Relaxed structures: amorphous Al55Hf26La19 oxide

A learned potential made each cell by melting and quenching, and DFT then relaxed it at 0 K.

A cell of the glass, with its volume free (Al21Hf10La7O62), relaxed in r2SCAN+rVV10:
100
Lattice="10.7406 0 0 0 10.7406 0 0 0 10.7406" pbc="T T T"
O 4.278 6.394 0.135
O 2.213 10.398 0.07
Al 8.459 0.739 0.214
La 2.779 8.039 0.184
O 10.054 1.429 0.276
Al 6.033 2.871 0.269
Al 10.209 8.529 0.336
La 6.568 8.996 0.398
O 7.501 2.128 0.889
O 4.461 3.2 1.03
O 8.873 4.773 1.022
O 1.732 4.211 1.156
O 6.757 6.15 1.197
O 5.038 0.378 1.328
Al 1.509 0.015 1.605
Al 5.063 6.316 1.649
O 9.284 7.615 1.551
O 0.088 9.694 1.586
O 8.19 10.356 1.601
O 1.656 1.772 1.909
O 5.168 8.002 2.15
Al 7.625 5.079 2.271
La 0.082 5.804 2.339
Hf 3.088 3.419 2.459
O 1.731 7.343 2.54
Al 7.839 2.248 2.599
O 4.136 5.294 2.739
O 6.775 3.673 2.905
Hf 9.226 9.154 2.888
O 2.465 10.106 2.922
Al 5.13 0.655 3.029
O 9.399 2.544 3.291
O 6.784 1.256 3.618
O 4.269 2.1 3.658
O 8.193 5.789 3.703
Al 2.397 8.499 3.661
O 7.428 8.569 3.716
Al 5.454 8.327 3.87
O 5.121 10.031 4.14
O 2.222 4.314 4.167
O 3.818 7.566 4.285
Al 3.53 5.727 4.398
O 9.709 10.366 4.433
O 9.902 7.759 4.499
La 0.846 1.016 4.551
O 10.475 4.851 4.599
Al 9.423 3.464 4.773
Hf 5.912 2.892 4.85
O 4.771 4.613 5.176
Hf 8.05 7.047 5.151
O 1.685 9.157 5.166
O 7.819 3.567 5.484
O 6.092 7.794 5.518
La 7.426 10.438 5.472
Al 1.157 4.86 5.632
O 10.262 2.419 5.928
O 2.481 6.033 5.911
O 5.688 1.225 6.011
Hf 10.702 8.806 6.139
La 3.801 10.22 6.188
O 2.228 1.268 6.323
O 7.33 6.004 6.778
O 8.707 8.374 6.841
Al 4.535 4.436 6.902
O 10.638 10.579 6.923
Al 7.462 4.281 7.085
O 5.944 3.406 7.164
O 0.396 4.954 7.221
O 8.129 1.163 7.315
Al 9.886 1.335 7.324
Al 2.525 7.008 7.398
O 3.788 8.219 7.389
O 6.094 9.734 7.436
O 3.184 3.582 7.544
Hf 5.739 7.58 7.518
O 0.814 7.658 7.551
O 4.72 5.868 7.844
Al 2.695 1.941 7.882
Hf 6.266 0.965 8.15
O 3.97 0.677 8.198
Al 10.282 3.919 8.293
O 0.019 2.254 8.546
O 8.521 4.084 8.467
Al 8.668 8.023 8.596
O 2.305 6.275 8.987
O 9.429 6.498 9.029
Al 0.497 6.302 9.05
O 7.042 7.422 9.184
O 5.362 1.97 9.685
O 2.435 2.15 9.701
O 7.278 0.212 9.755
O 0.27 4.52 9.793
La 3.671 4.509 9.795
O 9.199 9.138 9.821
O 4.611 9.412 10.027
O 6.33 4.342 10.079
Hf 7.928 5.464 10.127
Hf 3.96 0.517 10.337
O 0.615 7.343 10.56
Hf 0.753 2.704 10.708

A cell of the glass, with its volume free (Al21Hf10La7O62), relaxed in r2SCAN+rVV10:
100
Lattice="10.6755 0 0 0 10.6755 0 0 0 10.6755" pbc="T T T"
O 2.186 5.342 0.036
O 2.143 0.661 0.148
O 8.944 6.43 0.053
O 7.28 4.214 0.158
Hf 0.135 5.544 0.245
O 5.872 9.196 0.435
Al 3.147 6.772 0.488
O 8.114 0.429 0.583
Hf 5.589 3.135 0.597
O 3.499 2.877 0.764
La 9.046 2.521 1.085
La 6.765 7.184 1.127
O 2.645 8.279 1.207
O 0.341 3.889 1.359
Al 2.859 1.38 1.494
O 4.469 6.292 1.514
La 10.648 8.795 1.776
Hf 6.655 10.385 1.837
O 4.143 0.221 1.947
O 6.218 1.747 1.873
O 0.385 6.518 2.13
O 8.219 8.907 2.126
O 5.298 4.01 2.708
O 1.425 10.198 2.726
Al 1.247 3.474 2.816
Hf 3.547 9.116 2.83
O 2.434 4.947 3.019
Al 4.154 5.361 2.983
O 5.484 8.739 2.999
O 10.609 2.04 3.106
O 2.462 2.125 3.063
O 8.064 3.264 3.222
O 7.425 6.247 3.163
O 6.992 0.164 3.792
La 4.902 1.701 3.999
Hf 6.833 4.626 4.073
Hf 1.06 6.246 4.054
O 2.478 7.747 4.144
Hf 1.313 0.718 4.319
O 0.46 4.13 4.377
O 10.373 7.856 4.377
La 7.904 8.197 4.351
O 4.988 6.014 4.458
O 3.248 10.381 4.561
Hf 9.381 2.85 4.651
Al 7.423 0.457 5.422
O 10.285 1.137 5.352
O 5.547 3.607 5.385
O 8.473 4.661 5.386
Al 2.642 8.907 5.594
O 1.006 9.739 5.676
O 2.122 2.102 5.807
O 7.945 2.053 5.814
O 2.612 4.863 5.767
Al 1.364 3.71 5.896
Al 5.142 7.004 5.918
O 8.471 9.861 5.902
O 4.347 8.57 5.99
O 5.824 0.537 6.109
O 0.091 6.163 6.103
Al 0.291 7.975 6.158
Al 4.182 4.325 6.305
O 6.787 7.417 6.411
O 1.984 7.79 6.885
Al 4.907 9.979 6.912
O 10.638 3.419 6.983
Hf 10.018 10.67 6.973
Hf 9.362 5.054 7.13
O 4.708 5.804 7.166
O 4.102 2.938 7.375
Al 2.715 1.778 7.524
O 3.655 0.281 7.644
O 10.203 8.712 7.56
La 6.401 2.386 7.777
O 0.909 1.002 8.015
O 7.719 4.279 8.106
O 8.755 6.625 8.233
Al 7.006 7.929 8.163
O 5.704 9.168 8.218
O 8.64 0.674 8.278
Al 1.996 7.846 8.647
Al 0.248 2.737 8.79
O 2.023 3.06 8.843
Al 4.81 5.995 8.894
Al 9.694 7.939 9.131
O 2.012 9.463 9.178
O 6.431 6.554 9.3
O 8.09 8.78 9.295
O 10.108 4.312 9.374
O 3.552 7.175 9.422
Al 7.919 5.361 9.536
O 0.602 7.111 9.53
Al 0.921 0.144 9.704
O 4.581 4.498 9.747
Al 8.635 10.408 9.768
O 5.606 1.725 9.867
La 4.157 10.139 9.935
O 10.433 1.625 10.106
Al 2.957 3.87 10.087
O 10.243 9.626 10.126

A cell of the glass, with its volume free (Al21Hf10La7O62), relaxed in r2SCAN+rVV10:
100
Lattice="10.7353 0 0 0 10.7353 0 0 0 10.7353" pbc="T T T"
La 8.838 5.333 0.057
O 4.953 7.564 0.077
O 1.306 1.581 0.508
Hf 3.015 2.927 0.536
La 1.18 8.83 0.549
O 9.664 9.614 0.605
O 5.409 10.489 0.559
O 1.213 4.068 0.737
O 3.691 4.8 0.742
Al 2.028 5.708 0.952
Hf 6.373 8.577 0.959
O 9.433 1.702 1.161
Al 0.187 2.682 1.265
O 7.679 7.021 1.435
La 6.922 2.043 1.578
O 3.493 1.389 1.719
O 0.506 6.377 1.706
O 3.061 9.308 1.843
Al 4.283 10.567 1.921
O 7.554 10.052 2.087
O 7.948 4.167 2.241
Hf 9.403 0.014 2.358
O 5.272 3.338 2.489
Al 4.233 4.896 2.52
O 3.092 6.418 2.475
O 0.529 10.127 2.591
O 5.326 8.646 2.775
Al 3.667 8.02 2.906
O 0.071 3.054 2.975
O 2.89 3.638 2.955
Hf 7.452 6.029 3.095
O 5.254 0.681 3.213
Al 4.146 2.17 3.241
Al 0.299 6.141 3.431
O 5.536 5.755 3.485
O 8.406 1.483 3.663
O 9.407 5.502 3.804
Hf 8.946 3.422 3.957
O 0.145 7.775 4.041
Hf 1.521 3.044 4.431
O 2.917 8.7 4.401
Hf 1.13 9.587 4.407
La 6.711 9.965 4.351
O 7.66 7.482 4.514
O 9.224 9.753 4.483
O 1.345 5.219 4.61
O 3.246 1.91 4.701
O 1.037 0.903 4.877
Al 9.357 7.952 4.946
O 7.385 3.893 5.282
O 10.233 3.074 5.46
Al 2.632 5.695 5.727
O 3.932 4.485 5.83
O 3.841 6.94 5.798
O 6.371 1.082 6.087
La 5.869 5.913 6.079
La 9.79 0.718 6.231
Al 2.52 1.22 6.226
Al 3.663 8.643 6.17
O 3.393 10.389 6.21
O 9.637 6.875 6.311
O 0.424 9.327 6.29
O 5.493 9.097 6.352
Al 6.901 2.714 6.547
O 1.844 3.031 6.555
Al 4.962 0.282 6.867
La 10.392 4.574 7.234
O 4.006 1.744 7.29
O 1.809 5.615 7.328
O 1.304 0.631 7.422
O 8.374 2.472 7.466
Hf 3.566 3.644 7.626
O 8.208 9.019 7.58
O 5.862 3.674 7.722
O 2.617 8.275 7.73
Al 9.397 7.634 7.829
Al 1.259 9.513 7.929
Al 6.432 8.852 8.031
O 6.016 7.152 8.106
O 5.484 10.382 8.442
Al 2.556 6.66 8.563
O 3.994 5.562 8.658
O 9.862 0.69 8.765
O 9.246 6.153 8.782
O 10.503 8.664 8.784
Al 8.796 2.123 9.168
O 10.373 3.091 9.231
Hf 1.048 1.483 9.25
O 2.583 2.863 9.29
Al 6.261 3.658 9.486
Al 5.292 6.418 9.563
Hf 8.885 9.852 9.576
O 1.665 10.254 9.558
Al 5.805 0.62 9.831
O 7.585 0.789 9.792
O 7.17 8.842 9.838
O 7.856 3.271 10.126
O 5.26 2.325 10.179
O 6.404 5.241 10.156
O 1.933 6.729 10.193

A cell of the glass, with its volume free (Al20Hf9La8O60), relaxed in r2SCAN+rVV10:
97
Lattice="10.7491 0 0 0 10.7491 0 0 0 10.7491" pbc="T T T"
O 9.363 7.193 0.025
O 1.776 4.018 0.162
O 6.55 6.734 0.208
O 9.003 2.662 0.276
Al 10.547 3.601 0.402
O 4.239 8.239 0.398
O 8.641 0.074 0.647
Hf 2.28 2.022 0.827
La 5.044 10.717 0.775
O 2.568 6.47 0.957
Hf 9.726 9.182 1.189
O 6.891 3.964 1.476
Al 9.362 1.375 1.64
O 0.246 2.238 1.595
O 10.687 4.916 1.614
Al 6.431 5.683 1.625
Al 1.786 5.051 1.764
O 3.008 0.537 1.927
Al 3.894 7.193 1.869
O 0.572 8.389 2.019
O 4.877 5.822 2.32
O 2.475 3.47 2.472
O 8.466 8.32 2.452
O 6.085 10.037 2.51
O 10.151 10.724 2.7
O 7.659 5.78 2.908
O 8.526 2.165 2.985
Al 7.955 3.839 3.088
La 10.05 6.599 3.262
O 3.642 8.153 3.32
La 1.916 9.815 3.336
O 1.679 5.853 3.405
Al 7.153 9.038 3.357
La 0.304 2.948 3.915
La 4.241 3.658 4.038
O 9.348 4.423 4.155
O 6.674 3.773 4.342
O 6.357 7.832 4.427
Al 9.727 10.331 4.399
O 8.036 9.904 4.634
O 4.919 1.491 4.665
Hf 6.865 5.797 4.862
O 0.187 9.192 4.913
Al 1.827 5.755 5.13
O 4.864 5.863 5.107
Hf 4.415 8.022 5.208
O 9.977 1.071 5.325
O 2.033 1.197 5.286
O 2.034 4.044 5.331
La 7.198 1.366 5.473
O 3.047 9.498 5.627
O 0.286 6.375 5.656
O 8.354 7.082 5.683
O 5.552 9.79 5.841
Hf 4.03 0.543 6.113
O 2.905 6.753 6.142
Al 0.646 1.022 6.41
O 4.238 3.58 6.52
Hf 7.17 8.653 6.497
Al 9.623 6.393 6.672
O 6.621 5.207 6.758
Al 2.418 3.171 6.868
La 1.308 8.418 6.864
O 0.561 2.695 7.049
O 5.374 7.625 7.158
O 8.056 10.215 7.173
O 9.147 4.874 7.289
Hf 4.535 5.474 7.288
O 5.689 1.228 7.357
O 3.095 1.636 7.645
O 0.678 10.591 7.671
O 8.307 2.638 7.838
Al 9.937 3.426 7.87
O 10.072 7.525 7.902
Al 7.454 4.308 7.988
O 2.611 4.445 8.125
O 7.43 7.487 8.611
Hf 4.771 2.444 8.66
O 5.613 4.251 8.687
O 3.969 6.639 9.036
La 7.958 0.466 9.152
O 2.325 8.981 9.258
O 10.654 4.021 9.364
Al 1.501 4.835 9.385
Hf 5.572 7.88 9.396
Al 1.16 10.317 9.356
O 1.249 6.583 9.507
O 5.976 9.793 9.53
Al 10.551 7.596 9.557
O 7.918 4.759 9.683
O 6.455 2.05 10
Al 7.99 6.502 9.967
O 10.566 9.31 10
Al 2.776 7.447 10.139
O 1.221 0.994 10.271
O 3.906 1.97 10.426
Al 7.425 3.341 10.692

A cell of the glass, with its volume free (Al21Hf10La7O62), relaxed in r2SCAN+rVV10:
100
Lattice="10.8935 0 0 0 10.8935 0 0 0 10.8935" pbc="T T T"
O 9.265 2.17 0.324
O 8.901 7.115 0.255
O 6.918 10.427 0.259
O 0.216 4.958 0.646
O 0.356 10.572 0.56
O 6.042 7.374 0.834
Al 7.758 2.739 0.96
O 2.587 6.391 0.956
O 3.288 1.985 1.28
Al 7.698 7.564 1.413
O 7.992 4.385 1.519
O 2.781 9.498 1.533
Hf 4.977 2.983 1.608
Al 0.974 6.184 1.619
La 0.96 2.865 1.79
O 0.313 7.786 2.008
O 6.741 1.849 2.057
Hf 7.356 10.758 2.133
O 8.316 8.949 2.318
Hf 1.025 9.721 2.345
O 5.299 4.757 2.402
La 4.189 7.64 2.418
Al 6.969 5.044 2.825
O 5.678 10.171 2.901
O 7.541 6.708 2.955
O 0.789 0.663 3.102
O 10.063 2.748 3.157
O 0.942 5.536 3.286
O 4.734 2.129 3.603
O 8.51 0.415 3.729
Al 8.511 8.106 3.924
Al 5.045 0.43 4.004
O 2.046 3.207 4.016
O 1.885 8.721 4.003
O 3.389 6.174 4.205
O 3.268 0.183 4.27
Hf 10.168 1.148 4.345
O 7.377 4.283 4.341
O 10.153 9.13 4.306
Al 3.185 1.983 4.428
Hf 0.494 7.297 4.47
La 9.679 4.467 4.562
Al 2.199 4.884 4.606
O 9.459 6.803 4.743
O 4.469 8.548 4.677
Al 3.039 9.497 5.039
O 7.341 8.42 5.186
Al 5.828 9.099 5.624
O 5.645 10.877 5.634
O 9.956 2.539 5.842
O 0.92 5.612 5.758
Al 4.201 6.078 5.822
O 0.463 0.153 5.956
Al 6.827 4.18 6.001
O 3.364 4.494 5.988
Al 10.457 9.525 6.044
O 3.596 1.852 6.169
O 5.878 5.676 6.227
O 0.542 8.104 6.382
O 6.569 2.528 6.486
O 2.905 9.746 6.77
O 8.359 4.491 6.921
O 3.13 6.909 6.964
O 9.041 9.561 7.039
Al 3.394 3.316 7.213
La 7.748 7.149 7.201
O 5.484 8.411 7.188
Hf 2.008 0.639 7.32
Hf 5.415 1.21 7.299
Al 9.344 3.036 7.399
O 1.834 2.718 7.745
Hf 1.115 6.589 7.67
O 4.795 3.236 8.246
Hf 3.727 8.397 8.235
Al 8.484 10.766 8.152
O 9.172 1.49 8.272
O 6.72 10.89 8.352
O 3.738 0.761 8.47
O 10.168 6.723 8.548
O 10.369 3.797 8.622
O 1.024 0.079 8.888
O 1.784 8.007 8.976
Al 1.119 3.549 9.116
O 1.966 5.115 9.103
O 6.989 8.14 9.274
O 6.666 5.364 9.484
O 4.295 6.779 9.525
Al 5.529 3.991 9.655
Al 6.299 9.736 9.71
O 9.235 10.233 9.657
O 4.553 9.489 9.772
Hf 10.371 0.98 10.048
Al 5.985 6.901 10.04
La 10.552 8.455 10.18
La 9.121 5.044 10.275
Al 3.165 5.675 10.342
O 1.09 2.311 10.361
La 2.942 0.229 10.661
O 6.344 2.886 10.75
O 4.187 4.305 10.771

A cell of the glass, with its volume free (Al21Hf10La7O62), relaxed in r2SCAN+rVV10:
100
Lattice="10.9158 0 0 0 10.9158 0 0 0 10.9158" pbc="T T T"
O 8.043 10.5 0.039
Hf 7.76 5.441 0.323
Al 5.612 7.478 0.281
O 2.039 8.064 0.329
O 9.77 8.37 0.258
O 2.342 2.67 0.554
La 1.981 10.424 0.698
O 8.578 2.264 1.178
O 7.145 7.147 1.169
Al 9.121 9.706 1.211
O 10.319 0.112 1.272
Hf 6.424 2.455 1.324
O 2.032 5.438 1.314
Al 2.999 6.984 1.342
O 4.577 3.275 1.498
O 9.488 5.321 1.473
O 4.61 7.676 1.771
O 3.879 0.609 1.856
Al 3.151 2.25 2.118
O 0.058 3.1 2.142
O 7.184 4.266 2.189
Al 10.741 1.344 2.461
Al 1.212 4.423 2.524
Hf 9.053 3.734 2.609
O 8.441 9.614 2.796
O 1.461 0.909 2.851
O 6.58 1.061 2.87
O 2.561 3.572 3.148
O 2.573 7.396 3.053
La 7.383 7.528 3.46
Al 4.296 7.834 3.549
Hf 4.826 0.187 3.591
O 5.41 9.223 3.631
O 9.496 1.409 3.71
O 0.558 5.529 3.725
Hf 7.915 0.017 4.329
O 3.519 1.734 4.318
O 5.411 6.575 4.307
Al 2.06 0.671 4.498
Al 1.917 6.543 4.462
O 9.45 3.951 4.588
O 3.085 10.166 4.576
Al 2.898 3.411 4.906
O 9.027 6.689 4.985
O 3.024 5.257 5.086
O 6.058 0.379 5.246
Al 10.304 5.477 5.213
O 3.365 7.646 5.305
O 7.912 9.159 5.311
Hf 10.308 2.258 5.539
O 1.146 3.275 5.462
O 0.697 0.671 5.569
Al 4.412 6.212 5.698
O 0.776 6.686 5.836
Al 3.212 9.225 6.045
O 8.578 0.861 6.06
Al 8.595 7.838 6.238
O 3.633 3.423 6.52
O 10.21 4.863 6.981
O 1.782 9.067 7.031
Hf 5.471 0.04 7.08
O 3.53 0.648 7.129
O 4.59 9.155 7.138
Al 0.603 7.779 7.195
La 1.828 4.685 7.433
O 4.773 6.129 7.392
O 7.459 7.185 7.386
O 9.879 8.319 7.354
O 9.993 2.249 7.495
Al 8.559 0.883 7.825
O 5.62 1.883 7.853
Al 3.831 2.328 7.852
La 1.138 0.305 7.999
O 7.115 4.341 8.108
Al 6.39 5.984 8.105
Hf 9.142 4.002 8.431
O 7.027 10.589 8.42
O 2.076 2.424 8.485
O 1.267 6.933 8.577
O 9.655 10.864 8.854
La 3.383 8.141 9.027
O 8.072 2.14 9.059
Al 6.287 2.903 9.16
O 4.441 3.476 9.269
La 8.367 8.478 9.254
O 2.637 10.171 9.537
O 9.089 5.695 9.683
O 1.814 4.553 9.823
O 6.502 6.576 9.798
O 10.35 3.245 9.969
Al 1.229 2.805 10.057
Al 6.447 10.664 10.2
O 0.646 1.097 10.283
O 5.626 9.094 10.365
Hf 9.548 1.301 10.477
O 5.963 1.38 10.568
O 6.701 3.848 10.655
La 0.281 6.399 10.74
O 4.093 6.308 10.79
Hf 3.596 4.293 10.86
